Relaxed structures from a DFT study of interstitial H in amorphous In-Ga-Zn oxide (In:Ga:Zn = 1:1:2)

They can include metastable forms and reference structures, such as a clean host or a free molecule. Learned potentials proposed many of the starting structures, and made any amorphous part.

A periodic cell (Ga18HIn18O90Zn36, charge -1), relaxed in r2SCAN:
163
Lattice="12.8336 0 0 0 12.8336 0 0 0 12.8336" pbc="T T T"
O 3.055 7.209 0.074
Zn 4.896 7.92 0.071
O 7.85 9.35 0.062
Zn 5.692 12.305 0.054
O 2.187 12.642 0.053
O 11.474 5.348 0.174
O 8.125 5.932 0.161
Zn 11.78 1.58 0.4
O 7.55 12.696 0.673
Zn 8.14 7.627 1.04
O 10.056 1.191 1.081
Ga 8.277 1.648 1.075
O 3.528 2.136 1.126
O 0.658 7.101 1.24
O 10.159 7.833 1.23
O 12.499 12.704 1.169
Zn 3.049 11.278 1.348
Ga 2.016 1.119 1.442
O 0.64 2.381 1.437
O 1.607 10.062 1.37
O 9.952 10.668 1.384
Zn 7.951 10.829 1.391
O 5.636 4.56 1.486
Ga 2.261 6.198 1.486
O 4.869 11.521 1.596
O 5.444 7.771 1.879
In 11.62 6.477 1.986
Zn 4.15 3.531 2.28
In 10.78 12.414 2.259
Zn 10.419 9.199 2.598
O 2.781 4.883 2.655
O 8.007 2.284 2.765
In 6.309 5.974 2.813
O 2.465 0.048 2.92
O 7.962 7.189 2.905
Zn 1.107 8.791 2.87
Zn 12.506 3.034 3.036
O 2.63 7.538 3.044
O 7.112 10.563 3.105
O 12.045 8.419 3.245
H 11.08 2.096 3.335
O 11.928 4.957 3.347
Ga 4.371 8.161 3.295
Ga 5.386 11.13 3.319
Zn 1.06 11.82 3.624
O 9.225 12.511 3.632
Zn 6.639 2.855 3.941
O 12.091 12.257 3.914
O 4.73 2.715 4.03
O 4.226 9.841 3.987
Zn 3.752 0.891 4.209
In 9.411 1.712 4.315
O 9.423 9.448 4.278
Ga 8.455 11.017 4.295
O 4.904 6.674 4.361
O 1.132 10.085 4.446
O 7.047 4.837 4.49
In 2.951 5.819 4.51
Ga 8.451 7.875 4.52
O 5.279 12.483 4.557
O 0.506 3.21 4.799
Zn 11.996 9.539 4.851
O 9.759 6.616 4.989
Ga 12.564 4.849 5.104
Ga 8.784 5.084 5.281
O 1.081 6.149 5.312
Zn 2.803 9.961 5.418
O 7.317 1.556 5.483
O 9.344 3.411 5.487
O 7.064 7.896 5.691
Ga 11.738 12.577 5.692
O 3.052 1.492 5.897
Ga 6.533 12.805 5.902
O 10.377 0.892 6.033
O 7.754 11.378 5.96
O 11.16 10.855 6.132
Zn 1.24 2.133 6.186
In 4.42 2.941 6.25
O 3.784 4.988 6.248
In 6.083 5.932 6.268
O 2.775 8.189 6.397
O 12.185 8.248 6.353
O 0.443 0.324 6.53
Ga 1.029 7.49 6.568
O 11.682 5.067 6.698
Zn 10.777 6.828 6.651
O 2.922 11.468 6.671
Zn 7.9 2.884 6.826
O 8.1 5.497 6.97
Zn 7.078 9.335 6.961
O 6.146 3.731 7.095
Zn 9.43 11.308 7.168
O 5.191 9.703 7.31
Zn 11.953 9.824 7.576
O 5.735 12.656 7.574
Ga 4.144 8.226 7.708
Ga 4.43 11.343 7.655
Ga 1.481 12.143 7.677
Zn 10.432 1.566 7.846
O 1.401 3.403 7.772
O 8.752 9.633 7.789
Zn 2.862 4.712 7.956
O 5.333 6.866 8.014
Zn 12.511 4.147 8.199
O 0.745 10.595 8.244
O 0.783 6.966 8.296
O 8.991 2.868 8.44
O 3.95 2.991 8.433
O 10.271 12.457 8.437
O 10.089 6.805 8.504
In 8.945 5.029 8.807
O 11.796 2.368 8.96
O 1.729 0.403 9.207
Zn 2.296 2.335 9.173
In 5.722 3.564 9.254
O 3.271 8.497 9.319
O 11.498 9.175 9.333
In 9.304 8.71 9.509
O 4.107 11.565 9.472
Ga 2.033 7.185 9.601
O 6.724 1.794 9.728
O 2.959 5.61 9.66
In 11.845 7.094 9.71
Zn 6.192 6.825 9.847
In 5.795 12.822 9.797
O 7.085 5.019 9.876
Zn 12.826 1.079 10.022
O 12.393 5.078 10.035
O 7.264 8.455 10.078
Zn 0.222 10.258 10.075
Ga 10.521 12.082 10.179
In 8.553 2.384 10.561
Zn 11.392 3.503 10.617
Zn 3.618 9.997 10.554
O 9.633 4.262 10.727
O 12.296 12.117 10.736
Zn 2.783 0.13 10.957
O 9.576 0.64 11.017
O 0.817 7.328 10.997
O 9.593 10.652 10.974
O 2.446 2.185 11.109
O 10.178 7.558 11.138
O 6.806 11.475 11.065
O 1.817 10.239 11.281
O 4.98 3.779 11.374
Ga 6.743 9.625 11.383
O 4.693 0.438 11.574
O 12.476 2.287 11.626
In 3.626 5.418 11.61
O 5.444 6.469 11.655
Zn 8.46 12.154 11.844
O 4.971 9.532 11.86
Zn 0.205 5.607 11.956
Zn 4.178 2.223 12.149
Zn 9.814 5.773 12.117
O 12.302 9.616 12.323
Zn 1.286 3.046 12.424
In 6.659 4.652 12.421
O 7.709 2.72 12.504
In 10.283 9.257 12.468
In 1.332 8.571 12.636
O 1.901 4.86 12.687
In 0.433 11.427 12.65

A periodic cell (Ga18HIn18O90Zn36, charge -1), relaxed in HSE06:
163
Lattice="12.8336 0 0 0 12.8336 0 0 0 12.8336" pbc="T T T"
O 8.121 5.923 0.133
O 3.043 7.209 0.059
Zn 4.887 7.909 0.065
O 7.853 9.345 0.064
Zn 5.696 12.328 0.08
O 2.178 12.646 0.058
O 11.475 5.357 0.172
Zn 11.792 1.563 0.396
O 7.557 12.694 0.67
Zn 8.159 7.605 1.032
O 10.059 1.188 1.079
Ga 8.286 1.646 1.079
O 3.532 2.147 1.121
O 0.66 7.093 1.22
O 10.17 7.831 1.228
O 12.48 12.68 1.158
Zn 3.041 11.29 1.343
Ga 2.034 1.126 1.444
O 0.646 2.366 1.432
O 1.614 10.055 1.352
O 9.954 10.664 1.389
Zn 7.955 10.819 1.396
O 5.665 4.56 1.518
Ga 2.267 6.211 1.478
O 4.862 11.527 1.608
O 5.419 7.76 1.881
In 11.633 6.48 1.969
Zn 4.16 3.534 2.283
In 10.771 12.413 2.253
O 2.802 4.907 2.646
Zn 10.416 9.193 2.602
O 8.012 2.264 2.77
In 6.293 5.991 2.833
O 2.463 0.065 2.925
O 7.943 7.195 2.902
Zn 1.113 8.814 2.865
Zn 12.51 3.044 3.027
O 2.622 7.544 3.039
O 7.11 10.584 3.109
O 12.054 8.434 3.237
H 11.069 2.087 3.324
O 11.941 4.976 3.336
Ga 4.359 8.165 3.295
Ga 5.384 11.134 3.325
Zn 1.049 11.852 3.635
O 9.238 12.509 3.64
O 12.076 12.262 3.909
O 4.741 2.718 4.032
Zn 6.654 2.855 3.952
O 4.232 9.84 3.99
Zn 3.768 0.897 4.22
In 9.417 1.707 4.315
O 9.402 9.445 4.268
Ga 8.454 11.022 4.295
O 4.892 6.687 4.365
O 1.147 10.108 4.439
O 7.034 4.856 4.499
In 2.957 5.823 4.501
Ga 8.443 7.871 4.515
O 5.28 12.476 4.572
O 0.507 3.216 4.787
Zn 12.026 9.539 4.854
O 9.741 6.614 4.995
Ga 12.579 4.857 5.089
Ga 8.772 5.085 5.28
O 1.1 6.147 5.31
Zn 2.807 9.969 5.427
O 7.31 1.545 5.493
O 9.317 3.409 5.461
O 7.069 7.883 5.699
Ga 11.729 12.577 5.688
O 3.065 1.517 5.899
Ga 6.534 12.797 5.917
O 10.387 0.905 6.031
O 7.76 11.38 5.959
O 11.163 10.854 6.132
Zn 1.243 2.137 6.175
In 4.417 2.966 6.242
O 3.777 4.992 6.235
In 6.093 5.933 6.283
O 12.197 8.242 6.349
O 2.767 8.2 6.413
O 0.452 0.313 6.502
Ga 1.033 7.48 6.57
O 11.699 5.068 6.679
Zn 10.779 6.815 6.65
O 2.925 11.467 6.696
Zn 7.893 2.888 6.82
O 8.101 5.479 6.973
Zn 7.072 9.32 6.97
O 6.136 3.732 7.092
Zn 9.43 11.29 7.177
O 5.186 9.703 7.331
Zn 11.964 9.815 7.574
O 5.747 12.638 7.592
Ga 4.139 8.227 7.714
Ga 4.431 11.342 7.677
Ga 1.474 12.149 7.673
O 1.407 3.402 7.769
O 8.739 9.628 7.813
Zn 10.417 1.558 7.858
Zn 2.864 4.714 7.955
O 5.33 6.871 8.009
Zn 12.519 4.148 8.192
O 0.778 6.969 8.296
O 0.73 10.615 8.251
O 8.971 2.863 8.444
O 3.961 3.015 8.433
O 10.262 12.449 8.444
O 10.085 6.785 8.51
In 8.936 5.017 8.807
O 11.795 2.369 8.951
O 1.72 0.409 9.199
Zn 2.318 2.323 9.155
In 5.731 3.554 9.253
O 3.261 8.492 9.319
O 11.493 9.161 9.327
In 9.306 8.696 9.512
O 4.11 11.573 9.489
Ga 2.021 7.189 9.602
O 6.711 1.789 9.745
O 2.952 5.622 9.661
In 11.837 7.093 9.708
O 7.078 5.013 9.849
In 5.803 12.811 9.811
Zn 6.2 6.818 9.858
Zn 12.819 1.081 10.025
O 12.384 5.09 10.03
O 7.278 8.444 10.092
Zn 0.211 10.266 10.077
Ga 10.512 12.084 10.184
In 8.537 2.384 10.566
Zn 11.396 3.505 10.6
Zn 3.617 9.988 10.556
O 9.625 4.243 10.714
O 12.285 12.12 10.743
Zn 2.788 0.135 10.958
O 9.556 0.643 11.003
O 0.805 7.339 10.991
O 9.604 10.651 10.988
O 2.451 2.176 11.1
O 10.183 7.567 11.136
O 6.814 11.465 11.053
O 1.811 10.238 11.286
O 4.987 3.786 11.382
Ga 6.752 9.621 11.385
O 4.704 0.435 11.581
O 12.473 2.293 11.625
In 3.624 5.414 11.594
O 5.435 6.448 11.662
O 4.982 9.516 11.849
Zn 8.458 12.147 11.84
Zn 0.209 5.62 11.957
Zn 4.178 2.223 12.138
Zn 9.815 5.758 12.104
O 12.301 9.621 12.329
Zn 1.289 3.041 12.416
O 7.71 2.721 12.512
In 6.648 4.643 12.454
In 10.291 9.257 12.47
In 1.323 8.572 12.629
O 1.908 4.857 12.667
In 0.435 11.421 12.652

A periodic cell (Ga18HIn18O90Zn36, charge -1), relaxed in r2SCAN:
163
Lattice="12.8336 0 0 0 12.8336 0 0 0 12.8336" pbc="T T T"
O 8.075 5.952 0.144
O 3.017 7.195 0.082
Zn 4.846 7.932 0.059
O 7.822 9.359 0.07
Zn 5.725 12.335 0.093
O 2.217 12.598 0.056
O 11.465 5.329 0.2
Zn 11.822 1.665 0.565
O 7.606 12.681 0.701
Zn 8.101 7.633 1.035
Ga 8.288 1.645 1.133
O 3.657 2.104 1.129
O 0.602 7.113 1.204
O 10.114 7.821 1.248
O 12.467 12.701 1.166
O 1.62 10.039 1.34
Zn 3.081 11.21 1.345
Ga 2.156 1.085 1.412
O 10.116 1.394 1.41
O 0.806 2.376 1.423
O 5.463 4.681 1.41
O 9.93 10.674 1.397
Zn 7.922 10.8 1.435
Ga 2.195 6.223 1.491
O 4.885 11.529 1.616
O 5.343 7.842 1.878
In 11.586 6.474 2.006
Zn 4.109 3.566 2.269
In 10.771 12.402 2.285
H 9.325 4.778 2.501
Zn 10.396 9.205 2.6
O 2.53 4.805 2.687
O 7.814 2.102 2.83
In 6.184 6.04 2.778
O 2.501 0.052 2.932
Zn 0.744 3.627 2.881
O 7.824 7.275 2.895
Zn 1.07 8.834 2.852
O 2.567 7.511 3.036
O 12.025 8.436 3.221
O 7.082 10.545 3.15
O 12.16 4.979 3.306
Ga 4.29 8.19 3.314
Ga 5.363 11.145 3.356
Zn 1.004 11.944 3.635
O 9.233 12.422 3.687
O 12.094 12.587 3.923
O 4.623 2.773 4.03
Zn 6.523 2.891 3.961
Ga 8.985 4.858 4.012
O 4.156 9.875 3.991
Zn 3.74 0.895 4.252
O 7.039 4.84 4.347
O 9.419 9.4 4.304
O 4.84 6.696 4.364
O 1.072 10.18 4.384
Ga 8.42 10.942 4.356
In 9.095 1.525 4.468
Ga 8.489 7.797 4.506
In 2.891 5.846 4.564
O 5.289 12.51 4.584
O 0.708 3.292 4.794
O 9.718 6.437 4.77
Zn 11.971 9.505 4.867
O 9.351 3.457 5.128
Ga 12.557 4.826 5.136
O 1.013 6.178 5.322
Zn 2.704 9.979 5.418
O 7.234 1.646 5.601
Ga 11.71 12.653 5.719
O 7.181 7.856 5.768
Ga 6.502 0.009 5.968
O 3.099 1.469 5.963
O 7.747 11.428 5.994
O 10.333 0.956 6.08
O 11.128 10.925 6.101
Zn 1.285 2.137 6.199
In 4.396 3.011 6.256
O 3.61 4.959 6.275
In 6.367 5.927 6.285
O 2.749 8.187 6.36
O 12.217 8.335 6.361
O 0.425 0.368 6.56
Zn 10.126 6.148 6.633
Ga 0.97 7.511 6.573
Zn 8.065 3.326 6.688
O 11.636 4.904 6.707
O 2.883 11.459 6.689
Zn 7.061 9.318 7.032
O 6.137 3.861 7.056
O 8.303 5.353 7.05
Zn 9.426 11.315 7.197
O 5.174 9.686 7.288
Ga 4.144 8.175 7.639
Zn 11.913 9.826 7.557
O 5.704 12.624 7.617
Ga 4.393 11.313 7.667
Ga 1.449 12.155 7.693
O 1.362 3.336 7.834
O 8.729 9.656 7.83
Zn 10.339 1.575 7.926
Zn 2.769 4.699 7.988
O 5.393 6.865 7.959
Zn 12.463 4.058 8.246
O 0.797 6.898 8.285
O 0.687 10.625 8.25
O 3.964 2.987 8.426
O 8.937 2.89 8.467
O 10.041 6.758 8.54
O 10.194 12.48 8.497
In 8.917 5.014 9.019
O 11.735 2.328 9.05
O 1.716 0.384 9.236
Zn 2.337 2.284 9.178
In 5.737 3.56 9.224
O 3.286 8.459 9.271
O 11.478 9.16 9.331
In 9.302 8.682 9.517
O 4.079 11.548 9.486
In 11.848 7.07 9.615
Ga 2.037 7.166 9.592
O 2.955 5.59 9.684
O 6.692 1.786 9.781
Zn 6.13 6.845 9.839
In 5.787 12.796 9.806
O 7.031 5.021 9.964
O 12.334 5.051 10.049
Zn 12.822 1.07 10.07
O 7.25 8.446 10.081
Zn 0.187 10.246 10.07
Ga 10.513 12.088 10.224
Zn 3.59 9.954 10.524
In 8.525 2.324 10.612
Zn 11.372 3.477 10.708
O 12.29 12.105 10.753
O 9.596 4.191 10.863
Zn 2.805 0.071 10.951
O 0.796 7.32 10.967
O 9.597 10.635 10.992
O 9.596 0.627 11.142
O 2.478 2.14 11.115
O 10.179 7.534 11.148
O 6.806 11.462 11.07
O 1.795 10.224 11.257
O 4.968 3.781 11.358
Ga 6.717 9.614 11.384
O 4.707 0.405 11.592
In 3.609 5.404 11.638
O 5.399 6.496 11.644
O 12.464 2.26 11.708
O 4.94 9.536 11.846
Zn 0.168 5.623 11.947
Zn 8.459 12.083 11.868
Zn 4.228 2.206 12.123
Zn 9.804 5.782 12.184
O 12.284 9.626 12.35
Zn 1.31 3.029 12.37
In 6.633 4.662 12.39
In 10.277 9.229 12.47
O 7.684 2.699 12.568
In 1.3 8.564 12.606
O 1.866 4.851 12.695
In 0.43 11.432 12.655

A periodic cell (Ga18HIn18O90Zn36, charge -1), relaxed in HSE06:
163
Lattice="12.8336 0 0 0 12.8336 0 0 0 12.8336" pbc="T T T"
O 8.071 5.948 0.114
O 3.006 7.195 0.064
Zn 4.838 7.922 0.05
O 7.825 9.358 0.072
Zn 5.723 12.367 0.127
O 2.205 12.607 0.06
O 11.465 5.341 0.199
Zn 11.831 1.656 0.56
O 7.605 12.681 0.699
Zn 8.116 7.616 1.027
Ga 8.291 1.645 1.14
O 3.654 2.115 1.122
O 0.602 7.107 1.172
O 10.124 7.825 1.244
O 12.452 12.688 1.16
O 1.622 10.037 1.32
Zn 3.07 11.229 1.341
Ga 2.162 1.094 1.413
O 10.114 1.382 1.392
O 0.811 2.375 1.417
O 5.504 4.672 1.448
O 9.935 10.676 1.407
Zn 7.928 10.793 1.438
Ga 2.197 6.239 1.48
O 4.874 11.539 1.631
O 5.329 7.83 1.873
In 11.6 6.487 1.986
Zn 4.116 3.57 2.268
In 10.762 12.408 2.281
H 9.299 4.769 2.51
Zn 10.387 9.199 2.607
O 2.534 4.821 2.671
O 7.823 2.089 2.838
In 6.176 6.054 2.8
Zn 1.074 8.859 2.844
O 2.495 0.075 2.937
Zn 0.734 3.639 2.866
O 7.813 7.279 2.891
O 2.554 7.517 3.018
O 12.033 8.455 3.208
O 7.08 10.567 3.151
O 12.165 5.009 3.296
Ga 4.274 8.19 3.298
Ga 5.36 11.144 3.362
Zn 1 11.973 3.648
O 9.241 12.425 3.695
O 12.076 12.573 3.918
O 4.639 2.778 4.03
Zn 6.54 2.903 3.964
Ga 8.97 4.857 4.028
O 4.162 9.868 3.987
Zn 3.759 0.904 4.257
O 4.814 6.702 4.344
O 9.395 9.397 4.296
O 7.029 4.857 4.365
O 1.095 10.2 4.377
Ga 8.419 10.948 4.354
In 9.081 1.512 4.488
In 2.891 5.843 4.546
Ga 8.477 7.793 4.503
O 5.287 12.498 4.599
O 0.693 3.293 4.775
O 9.694 6.434 4.784
Zn 12.01 9.515 4.864
O 9.323 3.443 5.126
Ga 12.568 4.835 5.122
O 1.031 6.175 5.321
Zn 2.717 9.985 5.425
O 7.23 1.627 5.612
Ga 11.701 12.651 5.714
O 7.177 7.839 5.772
O 3.111 1.495 5.959
O 7.752 11.427 5.993
Ga 6.499 12.829 5.982
O 10.34 0.964 6.08
O 11.13 10.924 6.104
Zn 1.287 2.143 6.183
In 4.393 3.034 6.248
O 3.589 4.955 6.255
In 6.401 5.92 6.317
O 2.755 8.195 6.376
O 12.258 8.351 6.35
O 0.436 0.356 6.528
Zn 10.125 6.122 6.641
Ga 0.988 7.504 6.574
Zn 8.058 3.308 6.7
O 11.649 4.905 6.69
O 2.887 11.456 6.714
Zn 7.058 9.299 7.041
O 6.13 3.862 7.054
O 8.311 5.334 7.07
Zn 9.426 11.293 7.206
O 5.174 9.687 7.314
Ga 4.149 8.173 7.646
Zn 11.93 9.82 7.555
O 5.712 12.608 7.635
Ga 4.393 11.311 7.69
Ga 1.442 12.162 7.689
O 1.367 3.334 7.829
Zn 10.328 1.561 7.939
O 8.719 9.644 7.852
Zn 2.769 4.699 7.982
O 5.401 6.868 7.958
Zn 12.47 4.058 8.239
O 0.792 6.902 8.284
O 0.672 10.65 8.266
O 3.975 3.011 8.423
O 8.921 2.876 8.483
O 10.189 12.466 8.504
O 10.035 6.733 8.561
O 11.735 2.329 9.041
In 8.912 4.994 9.029
O 1.708 0.394 9.225
Zn 2.358 2.273 9.157
In 5.742 3.55 9.227
O 3.281 8.453 9.27
O 11.473 9.144 9.322
In 9.307 8.665 9.52
O 4.079 11.559 9.503
In 11.843 7.067 9.613
Ga 2.026 7.171 9.589
O 2.948 5.602 9.678
O 6.679 1.782 9.796
In 5.795 12.785 9.82
O 7.026 5.009 9.946
Zn 6.144 6.836 9.853
O 12.328 5.061 10.046
Zn 12.817 1.071 10.072
O 7.268 8.432 10.096
Zn 0.172 10.253 10.079
Ga 10.505 12.089 10.23
Zn 3.59 9.947 10.525
In 8.506 2.324 10.625
Zn 11.377 3.478 10.691
O 12.278 12.111 10.764
Zn 2.81 0.076 10.949
O 9.592 4.17 10.858
O 0.788 7.334 10.958
O 9.61 10.636 11.009
O 6.821 11.45 11.045
O 9.571 0.629 11.124
O 2.485 2.133 11.103
O 10.187 7.547 11.15
O 1.792 10.226 11.262
O 4.971 3.789 11.369
Ga 6.73 9.612 11.383
O 4.719 0.403 11.599
In 3.604 5.402 11.616
O 5.39 6.474 11.65
O 12.464 2.268 11.705
O 4.955 9.519 11.829
Zn 8.454 12.079 11.866
Zn 0.173 5.638 11.95
Zn 4.226 2.205 12.114
Zn 9.806 5.774 12.173
O 12.285 9.636 12.344
Zn 1.316 3.024 12.358
In 6.621 4.656 12.42
In 10.286 9.232 12.472
O 7.68 2.7 12.579
In 1.294 8.57 12.596
O 1.874 4.849 12.67
In 0.429 11.433 12.658
